Relaxed structures: Fm-3m YSb(100) on Pnma NiSi(111)

6 cells of YSb(100) on 3 of NiSi(111), with [001] along [1-10]; the film is strained by +1.6% and −2.5% in the plane and +0.3% along its normal. The learned potential PET-MAD placed the film on the substrate, for up to three pairs of terminations. DFT then relaxed up to 6 Å on each side of the interface, with the rest of the substrate held and the rest of the film rigid, and the same atoms of each slab alone.

The strained slab of Fm-3m YSb(100) alone (24 Sb and 24 Y atoms), relaxed in r2SCAN+rVV10:
48
Lattice="6.0976 0 0 0.6468 18.679 0 0 0 23.04" pbc="T T F"
Sb 3.918 0.842 6.764
Sb 0.977 3.955 6.764
Sb 4.134 7.068 6.764
Sb 1.193 10.181 6.764
Sb 4.35 13.294 6.764
Sb 1.409 16.407 6.764
Y 0.869 0.841 7.005
Y 4.026 3.954 7.005
Y 1.085 7.068 7.005
Y 4.242 10.181 7.005
Y 1.301 13.294 7.005
Y 4.457 16.407 7.005
Y 3.918 0.839 9.923
Y 0.977 3.952 9.923
Y 4.133 7.065 9.923
Y 1.192 10.179 9.923
Y 4.349 13.292 9.923
Y 1.408 16.405 9.923
Sb 0.869 0.839 10.014
Sb 4.026 3.952 10.014
Sb 1.085 7.066 10.014
Sb 4.241 10.179 10.014
Sb 1.3 13.292 10.014
Sb 4.457 16.405 10.014
Sb 3.917 0.837 13.024
Sb 0.976 3.95 13.024
Sb 4.132 7.063 13.024
Sb 1.191 10.177 13.024
Sb 4.348 13.29 13.024
Sb 1.407 16.403 13.024
Y 0.868 0.834 13.105
Y 4.024 3.947 13.105
Y 1.083 7.061 13.105
Y 4.24 10.174 13.105
Y 1.299 13.287 13.105
Y 4.455 16.4 13.105
Y 3.914 0.833 16.015
Y 0.973 3.946 16.015
Y 4.13 7.059 16.015
Y 1.188 10.173 16.015
Y 4.345 13.286 16.015
Y 1.404 16.399 16.015
Sb 0.867 0.835 16.273
Sb 4.024 3.948 16.273
Sb 1.083 7.061 16.273
Sb 4.239 10.174 16.273
Sb 1.298 13.287 16.273
Sb 4.455 16.401 16.273

The interface (60 Ni, 24 Sb, 60 Si and 24 Y atoms), relaxed in r2SCAN+rVV10:
168
Lattice="6.0976 0 0 0.6468 18.679 0 0 0 35.84" pbc="T T F"
Ni 2.74 0.942 6.603
Ni 0.923 7.168 6.603
Ni 5.203 13.395 6.603
Si 4.907 1.406 6.893
Si 3.09 7.633 6.893
Si 1.273 13.859 6.893
Si 0.888 5.046 7.079
Si 5.169 11.272 7.079
Si 3.352 17.498 7.079
Si 3.219 4.424 7.222
Ni 4.796 6.068 7.212
Si 1.402 10.65 7.222
Ni 2.979 12.294 7.212
Si 5.683 16.877 7.222
Ni 1.162 18.521 7.212
Si 1.106 2.139 7.549
Ni 5.401 3.553 7.474
Si 5.387 8.365 7.549
Ni 3.584 9.779 7.474
Si 3.57 14.591 7.549
Ni 1.767 16.006 7.474
Ni 3.313 2.45 8.411
Ni 1.496 8.677 8.411
Ni 5.777 14.903 8.411
Ni 2.422 6.186 8.62
Ni 0.605 12.412 8.62
Ni 4.886 18.639 8.62
Si 0.356 0.308 9.371
Si 4.637 6.534 9.371
Si 2.82 12.761 9.371
Ni 0.259 5 9.518
Ni 4.54 11.226 9.518
Ni 2.723 17.453 9.518
Si 4.959 3.247 9.729
Si 2.502 4.207 9.733
Si 3.142 9.473 9.729
Si 0.685 10.433 9.733
Si 1.325 15.7 9.729
Si 4.966 16.66 9.733
Ni 1.093 2.459 9.902
Ni 5.373 8.685 9.902
Ni 3.556 14.911 9.902
Si 2.802 0.918 10.091
Si 0.985 7.145 10.091
Si 5.266 13.371 10.091
Ni 5.034 1.245 10.845
Ni 3.217 7.471 10.845
Ni 1.4 13.697 10.845
Ni 4.192 4.991 11.109
Ni 2.376 11.217 11.109
Ni 6.656 17.443 11.109
Si 0.335 5.287 11.816
Si 4.616 11.514 11.816
Si 2.799 17.74 11.816
Ni 2.044 3.76 12.027
Ni 6.324 9.986 12.027
Ni 4.508 16.212 12.027
Si 0.635 1.997 12.17
Si 4.292 3 12.23
Si 4.916 8.223 12.17
Si 2.475 9.226 12.23
Si 3.099 14.449 12.17
Si 0.658 15.453 12.23
Ni 2.884 1.237 12.373
Ni 1.067 7.463 12.373
Ni 5.347 13.69 12.373
Si 2.776 5.936 12.584
Si 0.959 12.162 12.584
Si 5.239 18.388 12.584
Ni 0.743 0.009 13.321
Ni 5.012 6.242 13.3
Ni 3.214 12.458 13.308
Ni 5.993 3.766 13.534
Ni 4.187 9.965 13.576
Ni 2.355 16.222 13.563
Si 2.126 4.04 14.309
Si 6.42 10.281 14.334
Si 4.636 16.536 14.307
Ni 3.845 2.507 14.496
Ni 2.013 8.744 14.5
Ni 6.339 14.986 14.547
Si 2.422 0.773 14.681
Si 6.095 1.775 14.682
Si 0.587 7.019 14.678
Si 4.938 13.203 14.688
Si 2.491 14.223 14.653
Si 4.232 7.974 14.775
Ni 4.681 0.018 14.853
Ni 2.846 6.215 14.9
Ni 1.096 12.448 14.882
Si 4.528 4.663 14.968
Si 2.802 10.918 15.064
Si 0.974 17.191 15.139
Ni 0.669 5.008 15.746
Ni 5.043 11.227 15.832
Ni 3.206 17.47 15.795
Ni 1.677 2.524 16.048
Ni 4.172 15.012 16.004
Ni 5.889 8.719 16.097
Si 2.031 9.121 16.786
Si 6.394 15.344 16.826
Ni 5.67 1.402 16.913
Si 3.841 2.803 16.897
Ni 2.024 13.911 16.884
Ni 4.395 5.076 17.129
Si 1.876 0.589 17.25
Si 2.22 5.917 17.245
Si 5.953 6.683 17.211
Ni 3.74 7.585 17.174
Si 4.199 13.064 17.226
Si 4.869 18.415 17.222
Ni 2.689 11.378 17.261
Si 0.436 12.432 17.29
Si 6.158 3.582 17.437
Ni 1.11 17.53 17.439
Si 4.364 9.768 17.561
Si 2.825 15.958 17.597
Ni 0.427 10.299 17.822
Ni 2.246 3.836 18.168
Ni 5.004 16.359 18.201
Y 1.003 8.165 19.602
Y 0.923 14.589 19.772
Y 0.278 1.991 19.934
Y 3.987 5.317 19.938
Sb 4.035 8.379 19.91
Sb 1.305 11.432 19.857
Y 4.359 11.569 19.875
Sb 3.333 2.249 19.966
Sb 0.921 5.087 19.985
Sb 3.975 14.71 19.958
Sb 6.582 17.611 19.988
Y 3.494 17.882 19.968
Sb 0.836 8.347 22.931
Sb 0.424 2.114 23.044
Y 3.484 2.151 23.019
Y 0.703 5.25 23.032
Sb 3.758 5.279 23.025
Y 3.885 8.387 22.994
Y 0.921 11.458 22.989
Sb 3.97 11.501 22.986
Sb 0.925 14.561 22.98
Y 3.964 14.612 23.012
Y 0.921 17.683 23.027
Sb 3.972 17.727 23.042
Y 0.521 2.136 26.14
Sb 3.571 2.139 26.059
Y 3.678 5.249 26.14
Sb 0.63 5.252 26.059
Y 0.737 8.362 26.14
Sb 3.786 8.365 26.059
Sb 0.845 11.478 26.059
Y 3.894 11.475 26.14
Y 0.953 14.588 26.14
Sb 4.002 14.591 26.059
Sb 1.061 17.704 26.059
Y 4.109 17.702 26.14
Y 3.568 2.135 29.05
Y 0.627 5.248 29.05
Y 3.783 8.361 29.05
Y 0.842 11.474 29.05
Y 3.999 14.587 29.05
Y 1.058 17.7 29.05
Sb 0.521 2.136 29.308
Sb 3.677 5.249 29.308
Sb 0.736 8.363 29.308
Sb 3.893 11.476 29.308
Sb 0.952 14.589 29.308
Sb 4.108 17.702 29.308

The interface (60 Ni, 24 Sb, 60 Si and 24 Y atoms), relaxed in r2SCAN+rVV10:
168
Lattice="6.0976 0 0 0.6468 18.679 0 0 0 36" pbc="T T F"
Ni 1.601 3.507 6.502
Ni 5.882 9.733 6.502
Ni 4.065 15.959 6.502
Ni 2.669 1.095 6.898
Ni 0.852 7.321 6.898
Ni 5.133 13.548 6.898
Si 4.823 1.474 7.262
Si 3.006 7.7 7.262
Si 1.189 13.927 7.262
Si 3.239 4.412 7.616
Si 0.762 5.252 7.562
Ni 4.702 6.112 7.63
Si 1.422 10.638 7.616
Si 5.043 11.479 7.562
Ni 2.885 12.338 7.63
Si 5.703 16.864 7.616
Si 3.226 17.705 7.562
Ni 1.069 18.565 7.63
Ni 5.396 3.598 7.918
Ni 3.579 9.825 7.918
Ni 1.762 16.051 7.918
Si 1.026 2.068 8.054
Si 5.306 8.295 8.054
Si 3.49 14.521 8.054
Ni 3.312 2.448 8.855
Ni 1.495 8.675 8.855
Ni 5.776 14.901 8.855
Ni 2.393 6.184 8.983
Ni 0.576 12.41 8.983
Ni 4.857 18.637 8.983
Si 0.337 0.284 9.82
Si 4.617 6.51 9.82
Si 2.801 12.736 9.82
Ni 0.26 5.004 9.959
Ni 4.541 11.231 9.959
Ni 2.724 17.457 9.959
Si 2.504 4.221 10.148
Si 0.687 10.447 10.148
Si 4.968 16.673 10.148
Si 4.96 3.248 10.155
Si 3.143 9.474 10.155
Si 1.326 15.7 10.155
Ni 1.095 2.46 10.328
Ni 5.375 8.686 10.328
Ni 3.558 14.913 10.328
Si 2.808 0.916 10.518
Si 0.991 7.143 10.518
Si 5.272 13.369 10.518
Ni 5.029 1.246 11.274
Ni 3.212 7.473 11.274
Ni 1.395 13.699 11.274
Ni 4.19 4.987 11.542
Ni 2.373 11.213 11.542
Ni 6.654 17.44 11.542
Si 0.335 5.287 12.247
Si 4.616 11.514 12.247
Si 2.799 17.74 12.247
Ni 2.044 3.76 12.458
Ni 6.324 9.986 12.458
Ni 4.508 16.212 12.458
Si 0.635 1.997 12.602
Si 4.916 8.223 12.602
Si 3.099 14.449 12.602
Si 4.292 3 12.661
Si 2.475 9.226 12.661
Si 0.658 15.453 12.661
Ni 2.884 1.237 12.804
Ni 1.067 7.463 12.804
Ni 5.347 13.69 12.804
Si 2.774 5.93 13.043
Si 0.951 12.156 13.031
Si 5.228 18.379 13.024
Ni 0.723 0.014 13.74
Ni 5.028 6.243 13.722
Ni 3.204 12.446 13.74
Ni 6.034 3.739 13.975
Ni 4.183 9.978 14.018
Ni 2.351 16.224 13.972
Si 4.625 16.487 14.726
Si 2.165 4.003 14.761
Si 6.416 10.31 14.809
Ni 3.875 2.493 14.957
Ni 2.043 8.774 14.951
Ni 6.343 14.96 14.968
Si 2.413 0.789 15.081
Si 0.646 6.993 15.099
Si 4.925 13.166 15.11
Si 2.503 14.221 15.079
Si 6.108 1.766 15.21
Si 4.285 7.985 15.199
Ni 4.676 0.016 15.3
Ni 2.896 6.215 15.313
Ni 1.079 12.476 15.303
Si 4.585 4.654 15.376
Si 0.915 17.138 15.505
Si 2.831 10.958 15.578
Ni 3.163 17.427 16.149
Ni 0.778 4.994 16.2
Ni 4.199 14.957 16.433
Ni 6.017 8.721 16.523
Ni 5.14 11.286 16.473
Ni 1.692 2.511 16.59
Si 2.092 9.129 17.246
Ni 2.063 13.902 17.333
Si 6.31 15.284 17.341
Si 3.812 2.931 17.393
Si 1.811 0.449 17.513
Ni 5.616 1.366 17.516
Ni 4.594 5.083 17.516
Ni 3.833 7.511 17.505
Si 4.849 18.198 17.541
Si 2.407 5.724 17.69
Si 6.133 6.712 17.685
Si 0.759 12.152 17.692
Ni 2.923 11.337 17.838
Si 4.309 13.167 17.803
Ni 0.931 17.469 17.751
Si 0.186 3.629 17.937
Si 4.486 9.607 17.934
Si 2.766 15.989 17.906
Y 1.629 7.83 19.915
Y 1.546 1.705 20.03
Sb 4.602 1.782 19.978
Sb 1.832 10.925 20.132
Sb 1.539 4.773 20.224
Y 4.568 5.007 20.203
Sb 4.672 8.14 20.225
Y 4.91 11.25 20.242
Y 1.975 14.024 20.193
Sb 2.037 17.23 20.185
Y 5.114 17.292 20.232
Sb 5.02 14.266 20.267
Sb 1.545 1.704 23.222
Y 4.593 1.73 23.205
Sb 1.694 7.95 23.223
Y 1.594 4.844 23.27
Sb 4.649 4.844 23.282
Y 4.747 7.975 23.275
Y 1.836 11.05 23.273
Sb 4.889 11.067 23.315
Sb 1.935 14.154 23.305
Y 4.983 14.152 23.305
Y 2.053 17.272 23.265
Sb 5.099 17.294 23.295
Sb 4.556 1.72 26.322
Sb 1.615 4.833 26.322
Sb 4.772 7.947 26.322
Sb 1.831 11.06 26.322
Sb 4.987 14.173 26.322
Sb 2.046 17.286 26.322
Y 1.507 1.717 26.404
Y 4.663 4.831 26.404
Y 1.722 7.944 26.404
Y 4.879 11.057 26.404
Y 1.938 14.17 26.404
Y 5.095 17.283 26.404
Y 4.553 1.716 29.313
Y 1.612 4.829 29.313
Y 4.769 7.943 29.313
Y 1.828 11.056 29.313
Y 4.984 14.169 29.313
Y 2.043 17.282 29.313
Sb 1.506 1.718 29.571
Sb 4.663 4.831 29.571
Sb 1.722 7.944 29.571
Sb 4.878 11.057 29.571
Sb 1.937 14.171 29.571
Sb 5.094 17.284 29.571
